Relaxed crystal structures

Ba2CuO2Br (R-3m), relaxed in PBE:
{"group": "R-3m", "cell": {"a": 4.324, "c": 29.622}, "sites": [["Ba", "6c", 0, 0, 0.2488], ["Cu", "3a", 0, 0, 0], ["O", "6c", 0, 0, 0.0611], ["Br", "3b", 0, 0, 0.5]]}

Ba2PdO2Br2 (I4/mmm), relaxed in PBE:
{"group": "I4/mmm", "cell": {"a": 4.209, "c": 18.829}, "sites": [["Ba", "4e", 0, 0, 0.4009], ["Pd", "2a", 0, 0, 0], ["O", "4c", 0, 0.5, 0], ["Br", "4e", 0, 0, 0.1787]]}
